Relaxed crystal structures

CaNiO3 (P63mc), relaxed in r2SCAN:
{"group": "P6_3mc", "cell": {"a": 5.204, "c": 4.785}, "sites": [["Ca", "2b", "1/3", "2/3", 0.665], ["Ni", "2a", 0, 0, 0.0314], ["O", "6c", 0.1568, 0.3136, 0.2853]]}

CaNiO3 (P6322), relaxed in r2SCAN:
{"group": "P6_322", "cell": {"a": 5.389, "c": 4.847}, "sites": [["Ca", "2c", "1/3", "2/3", 0.25], ["Ni", "2b", 0, 0, 0.25], ["O", "6g", 0.7369, 0, 0]]}

BeNiO3 (P63/m), relaxed in r2SCAN:
{"group": "P6_3/m", "cell": {"a": 4.714, "c": 4.845}, "sites": [["Be", "2c", "1/3", "2/3", 0.25], ["Ni", "2b", 0, 0, 0], ["O", "6h", 0.2818, 0.3129, 0.25]]}

BeNiO3 (P63/mmc), no spin, relaxed in r2SCAN:
{"group": "P6_3/mmc", "cell": {"a": 5.065, "c": 4.886}, "sites": [["Be", "2c", "1/3", "2/3", 0.25], ["Ni", "2a", 0, 0, 0], ["O", "6h", 0.1573, 0.3146, 0.25]]}

NiO2 (Pnma), relaxed in r2SCAN:
{"group": "Pbnm", "cell": {"a": 4.249, "b": 9.078, "c": 2.792}, "sites": [["Ni", "4c", -0.0109, 0.8663, 0.25], ["O", "4c", 0.2222, 0.0413, 0.25], ["O", "4c", 0.7658, 0.2008, 0.25]]}

NiO2 (Pnnm), relaxed in r2SCAN:
{"group": "Pnnm", "cell": {"a": 4.285, "b": 13.868, "c": 2.788}, "sites": [["Ni", "2a", 0, 0, 0], ["Ni", "4g", 0.0148, 0.1745, 0.5], ["O", "4g", 0.7868, 0.0591, 0.5], ["O", "4g", 0.2266, 0.1143, 0], ["O", "4g", 0.7692, 0.2175, 0]]}

Ba3Ni4O12 (P-6m2), relaxed in r2SCAN:
{"group": "P-6m2", "cell": {"a": 5.626, "c": 9.64}, "sites": [["Ba", "1f", "2/3", "1/3", 0.5], ["Ba", "2h", "1/3", "2/3", 0.2251], ["Ni", "2g", 0, 0, 0.1266], ["Ni", "2g", 0, 0, 0.3761], ["O", "3j", 0.1429, 0.8571, 0], ["O", "3k", 0.1466, 0.8534, 0.5], ["O", "6n", 0.8565, 0.1435, 0.2519]]}
